Relaxed structures: Fm-3m NiSi2(110) on Fm-3m HoS(100)

3 cells of NiSi2(110) on 4 of HoS(100), with [001] along [001]; the film is strained by +1.5% and −4.3% in the plane and +1.2% along its normal. The learned potential PET-MAD placed the film on the substrate, for up to three pairs of terminations. DFT then relaxed up to 6 Å on each side of the interface, with the rest of the substrate held and the rest of the film rigid, and the same atoms of each slab alone.

The interface (20 Ho, 21 Ni, 20 S and 42 Si atoms), relaxed in r2SCAN+rVV10:
103
Lattice="3.8588 3.8588 0 -7.7177 7.7177 0 0 0 40.32" pbc="T T F"
S -1.93 1.932 7.249
S 1.929 1.932 7.249
S -5.789 5.791 7.249
S -1.93 5.791 7.249
Ho 0 0.002 7.563
Ho -3.859 3.86 7.563
Ho 0 3.86 7.563
Ho -3.859 7.719 7.563
Ho -1.929 1.929 10.126
Ho 1.929 1.929 10.126
Ho -5.788 5.788 10.126
Ho -1.929 5.788 10.126
S -0.001 0.001 10.198
S -3.86 3.86 10.198
S -0.001 3.86 10.198
S -3.86 7.719 10.198
Ho 0 0 12.915
S -1.929 1.929 12.915
S 1.929 1.929 12.915
Ho -3.859 3.859 12.915
Ho 0 3.859 12.915
S -5.788 5.788 12.915
S -1.929 5.788 12.915
Ho -3.859 7.718 12.915
Ho 1.931 5.786 15.643
S 0.001 3.856 15.741
Ho -1.929 5.787 15.659
S -3.857 7.715 15.694
S 0.001 7.716 15.721
Ho -5.785 9.643 15.659
Ho -1.928 9.645 15.657
S -3.857 11.574 15.721
S 1.932 5.783 18.3
S -1.927 9.642 18.33
S -1.938 5.794 18.355
S -5.774 9.63 18.356
Ho 0.002 3.854 18.771
Ho -0.032 7.747 19.048
Ho -3.822 11.537 19.049
Ho -3.855 7.71 19.401
Si -0.942 2.899 21.432
Si 0.956 4.796 21.432
Si -3.473 5.54 21.486
Si -1.686 7.327 21.486
Si -6.019 8.086 21.487
Si -4.231 9.874 21.487
Ni 3.244 4.469 21.619
Ni 0.628 7.086 21.617
Ni -1.922 9.636 21.575
Si 0.294 1.576 23.423
Si 2.278 3.561 23.423
Ni 0.007 3.847 23.443
Si -2.265 4.134 23.422
Si -0.28 6.119 23.422
Si -4.851 6.707 23.4
Si -2.853 8.705 23.4
Ni -2.563 6.418 23.488
Ni -5.14 8.994 23.488
Si -0.932 2.908 25.33
Si 0.947 4.787 25.33
Si -3.505 5.476 25.347
Si -1.621 7.36 25.347
Si -6.082 8.052 25.348
Ni -1.922 9.636 25.347
Si -4.198 9.937 25.348
Ni 3.22 4.494 25.371
Ni 0.653 7.06 25.371
Si 0.299 1.567 27.253
Si 2.286 3.555 27.252
Ni 0.007 3.848 27.251
Si -2.273 4.14 27.253
Si -0.286 6.127 27.252
Ni -2.565 6.42 27.251
Si -4.846 6.712 27.253
Si -2.859 8.7 27.252
Ni -5.138 8.993 27.251
Si -0.941 2.899 29.146
Ni 3.222 4.49 29.146
Si 0.953 4.793 29.147
Si -3.514 5.471 29.146
Ni 0.649 7.063 29.146
Si -1.62 7.366 29.147
Si -6.087 8.044 29.146
Ni -1.923 9.635 29.146
Si -4.192 9.938 29.147
Ni 0.006 3.846 30.959
Ni -2.567 6.418 30.959
Ni -5.139 8.991 30.959
Si 0.303 1.569 31.115
Si 2.281 3.548 31.112
Si -2.27 4.141 31.115
Si -0.291 6.121 31.112
Si -4.842 6.714 31.115
Si -2.864 8.693 31.112
Ni 3.218 4.489 32.925
Ni 0.646 7.061 32.925
Ni -1.927 9.634 32.925
Si -0.869 2.97 33.026
Si 0.879 4.716 33.031
Si -3.441 5.542 33.026
Si -1.694 7.288 33.031
Si -6.014 8.115 33.026
Si -4.266 9.861 33.031

The strained slab of Fm-3m NiSi2(110) alone (21 Ni and 42 Si atoms), relaxed in r2SCAN+rVV10:
63
Lattice="3.8588 3.8588 0 -7.7177 7.7177 0 0 0 25.6" pbc="T T F"
Si -0.863 2.976 7.003
Si 0.876 4.716 7.002
Si -3.436 5.55 7.003
Si -1.696 7.289 7.002
Si -6.009 8.122 7.003
Si -4.269 9.86 7.002
Ni 3.221 4.489 7.096
Ni 0.65 7.063 7.096
Ni -1.923 9.635 7.096
Si 0.299 1.566 8.915
Si 2.287 3.554 8.916
Si -2.273 4.139 8.916
Si -0.286 6.127 8.916
Si -4.846 6.712 8.916
Si -2.858 8.699 8.916
Ni 0.007 3.847 9.056
Ni -2.565 6.42 9.056
Ni -5.138 8.992 9.056
Si -0.933 2.907 10.895
Ni 3.223 4.49 10.888
Si 0.947 4.788 10.895
Si -3.506 5.479 10.895
Ni 0.65 7.063 10.888
Si -1.625 7.36 10.895
Si -6.079 8.052 10.895
Ni -1.922 9.635 10.888
Si -4.198 9.932 10.895
Si 0.299 1.567 12.803
Si 2.287 3.555 12.801
Ni 0.007 3.847 12.801
Si -2.273 4.139 12.803
Si -0.286 6.127 12.801
Ni -2.565 6.42 12.801
Si -4.846 6.712 12.803
Si -2.858 8.7 12.801
Ni -5.138 8.992 12.801
Si -0.941 2.899 14.696
Ni 3.222 4.49 14.696
Si 0.953 4.793 14.697
Si -3.514 5.471 14.696
Ni 0.649 7.063 14.696
Si -1.62 7.366 14.697
Si -6.086 8.044 14.696
Ni -1.923 9.635 14.696
Si -4.192 9.938 14.697
Ni 0.006 3.846 16.509
Ni -2.567 6.418 16.509
Ni -5.139 8.991 16.509
Si 0.303 1.569 16.665
Si 2.281 3.548 16.662
Si -2.27 4.141 16.665
Si -0.291 6.121 16.662
Si -4.842 6.714 16.665
Si -2.864 8.693 16.662
Ni 3.218 4.488 18.474
Ni 0.646 7.061 18.474
Ni -1.927 9.633 18.474
Si -0.869 2.97 18.576
Si 0.879 4.716 18.581
Si -3.441 5.542 18.576
Si -1.693 7.288 18.581
Si -6.014 8.115 18.576
Si -4.266 9.861 18.581
